Relaxed surfaces of AlY4Se2 (I4/mmm)

Miller indices refer to the conventional cell with roughly a = 4.0 Å, c = 24.0 Å. A slab's termination, or an adsorbate's site, needn't be the most stable one. Unless it was free, the lattice is the bulk crystal's, which may come from another functional.

A (110) slab (4 Al, 8 Se and 16 Y atoms, net moment 0.8 μB), relaxed in r2SCAN:
28
Lattice="5.5838 0 0 -2.7919 11.6953 0 0 0 23.6758" pbc="T T F"
Se 2.792 4.471 7.218
Se 0 7.227 7.219
Al 2.792 11.692 7.718
Y 0 4.326 7.783
Y 2.792 7.372 7.783
Y 2.792 1.654 8.019
Y 0 10.041 8.025
Y 2.792 4.335 10.215
Y 0 7.358 10.217
Y 0 1.731 10.385
Y 2.792 9.965 10.392
Se 0 4.542 10.551
Se 2.792 7.152 10.55
Al 2.792 0.006 10.683
Al 0 0.006 12.993
Se 2.792 4.542 13.124
Se 0 7.152 13.125
Y 2.792 1.731 13.29
Y 0 9.965 13.284
Y 0 4.335 13.461
Y 2.792 7.358 13.459
Y 0 1.654 15.656
Y 2.792 10.041 15.65
Y 2.792 4.326 15.893
Y 0 7.372 15.893
Al 0 11.692 15.958
Se 0 4.471 16.458
Se 2.792 7.227 16.457

A (001) slab (1 Al, 2 Se and 4 Y atoms), relaxed in r2SCAN:
7
Lattice="3.9484 0 0 0 3.9484 0 0 0 24.5447" pbc="T T F"
Se 0 0 7.555
Y 1.974 1.974 8.305
Y 0 0 10.59
Al 1.974 1.974 12.273
Y 0 0 13.956
Y 1.974 1.974 16.241
Se 0 0 16.991

A (112) slab (8 Al, 16 Se and 32 Y atoms), relaxed in r2SCAN with the first 22 atoms held:
56
Lattice="11.1677 0 0 0 12.0239 0 0 0 26.1625" pbc="T T F"
Y 2.792 3.331 11.315
Y 8.376 3.331 11.315
Se 0 3.848 11.439
Se 5.584 3.848 11.439
Se 2.792 6.231 12.008
Se 8.376 6.231 12.008
Y 0 6.749 12.131
Y 5.584 6.749 12.131
Y 2.792 9.095 12.692
Y 8.376 9.095 12.692
Al 0 10.727 13.081
Al 5.584 10.727 13.081
Y 2.792 0.335 13.471
Y 8.376 0.335 13.471
Y 0 2.682 14.031
Y 5.584 2.682 14.031
Se 2.792 3.199 14.155
Se 8.376 3.199 14.155
Se 0 5.583 14.724
Se 5.584 5.583 14.724
Y 2.792 6.1 14.847
Y 8.376 6.1 14.847
Al 0 0.9 8.056
Y 2.965 1.401 8.417
Y 8.203 1.401 8.417
Se 2.791 4.316 8.414
Se 8.377 4.316 8.414
Y 0 3.896 8.685
Y 5.584 4.139 8.755
Se 0 7.077 9.004
Se 5.584 7.09 8.971
Y 2.784 7.067 9.434
Y 8.384 7.067 9.434
Y 0 9.783 10.095
Y 5.584 9.711 10.154
Al 2.858 11.225 10.445
Al 8.31 11.225 10.445
Y 5.584 0.997 10.827
Y 0 0.964 10.958
Y 5.584 8.467 15.204
Y 0 8.434 15.336
Al 2.726 10.23 15.718
Al 8.442 10.23 15.718
Y 0 11.744 16.009
Y 5.584 11.672 16.067
Y 2.8 2.364 16.728
Y 8.368 2.364 16.728
Se 0 2.341 17.192
Se 5.584 2.354 17.159
Y 0 5.292 17.407
Y 5.584 5.535 17.477
Se 2.793 5.115 17.748
Se 8.375 5.115 17.748
Y 2.619 8.03 17.745
Y 8.548 8.03 17.745
Al 5.584 8.53 18.106

A (112) slab (4 Al, 8 Se and 16 Y atoms, net moment 0.7 μB), relaxed in r2SCAN with the first 11 atoms held:
28
Lattice="5.5838 0 0 0 12.0239 0 0 0 25.7729" pbc="T T F"
Y 2.792 3.331 11.315
Se 0 3.848 11.439
Se 2.792 6.231 12.008
Y 0 6.749 12.131
Y 2.792 9.095 12.692
Al 0 10.727 13.081
Y 2.792 0.335 13.471
Y 0 2.682 14.031
Se 2.792 3.199 14.155
Se 0 5.583 14.724
Y 2.792 6.1 14.847
Al 0 0.69 8.077
Y 2.792 1.352 8.437
Se 2.792 4.271 8.409
Y 0 3.85 8.7
Se 0 7.042 9
Y 2.792 7.029 9.422
Y 0 9.79 10.022
Al 2.792 11.231 10.518
Y 0 0.972 10.968
Y 0 8.426 15.383
Al 2.792 10.26 15.786
Y 0 11.74 15.962
Y 2.792 2.323 16.72
Se 0 2.326 17.172
Y 0 5.294 17.407
Y 2.792 7.965 17.7
Se 2.792 5.058 17.772

A (213) slab (6 Al, 12 Se and 24 Y atoms), relaxed in r2SCAN with the first 16 atoms held:
42
Lattice="8.8288 0 0 -0.8829 11.9915 0 0 0 25.548" pbc="T T F"
Y 7.063 5.16 11.009
Y 0.883 8.782 11.094
Y 3.532 11.33 11.422
Se 0.883 5.873 11.753
Al 7.063 1.17 11.913
Se 3.532 8.458 12.073
Y 0.883 3.001 12.403
Y 3.532 5.55 12.732
Y 6.18 9.172 12.816
Y 0 11.72 13.145
Se 6.18 6.263 13.475
Al 3.532 1.56 13.635
Se 0 8.848 13.795
Y 6.18 3.392 14.126
Y 0 5.94 14.454
Y 2.649 9.562 14.539
Y 8.048 7.784 7.905
Se 8.016 4.941 8.09
Se 1.92 7.859 8.293
Y 1.736 10.825 8.437
Al 5.606 0.043 8.838
Y 7.878 2.274 9.141
Y 1.724 5.033 9.322
Y 4.413 8.424 9.441
Se 4.444 5.374 9.832
Y 7.326 10.958 9.839
Al 1.736 1.132 10.172
Se 7.045 8.058 10.379
Y 4.431 2.628 10.739
Y 6.164 0.102 14.809
Se 2.667 6.663 15.169
Al 0.03 1.598 15.376
Y 2.386 3.764 15.71
Se 5.267 9.348 15.716
Y 5.299 6.298 16.106
Y 7.987 9.689 16.226
Y 2.717 0.455 16.407
Al 4.989 2.687 16.71
Y 7.976 3.897 17.111
Se 7.792 6.863 17.254
Se 1.695 9.78 17.458
Y 1.664 6.936 17.643

A (211) slab (6 Al, 12 Se and 24 Y atoms, net moment 0.1 μB), relaxed in r2SCAN with the first 16 atoms held:
42
Lattice="8.8288 0 0 2.6486 11.7286 0 0 0 25.6119" pbc="T T F"
Y 4.414 2.005 10.919
Y 7.063 10.388 11.172
Se 7.063 7.452 11.393
Y 7.063 4.478 11.618
Al 7.063 0.399 11.926
Y 9.712 8.048 12.234
Se 9.712 5.074 12.458
Y 0.883 2.138 12.68
Y 3.532 10.521 12.932
Se 3.532 7.585 13.154
Y 3.532 4.611 13.378
Al 3.532 0.532 13.686
Y 6.18 8.181 13.994
Se 6.18 5.207 14.219
Y 6.18 2.271 14.44
Y 8.829 10.654 14.693
Se 5.368 7.467 7.603
Y 5.294 4.657 8.177
Y 5.463 10.368 8.205
Se 8.016 4.698 8.627
Al 8.31 11.699 8.744
Y 7.906 7.662 8.826
Y 7.942 1.894 9.366
Se 1.799 7.421 9.376
Y 10.836 10.262 9.662
Y 1.728 4.535 9.87
Al 1.768 0.542 10.229
Y 4.427 7.786 10.415
Se 4.399 4.897 10.702
Se 8.844 7.76 14.91
Y 8.813 4.867 15.2
Al 8.825 0.391 15.382
Y 2.686 8.121 15.742
Y 2.406 2.396 15.949
Se 2.617 5.236 16.235
Y 5.298 10.764 16.244
Y 5.341 4.987 16.786
Al 4.931 0.959 16.865
Se 5.227 7.959 16.985
Y 7.78 2.292 17.408
Y 7.949 7.997 17.436
Se 7.876 5.192 18.014
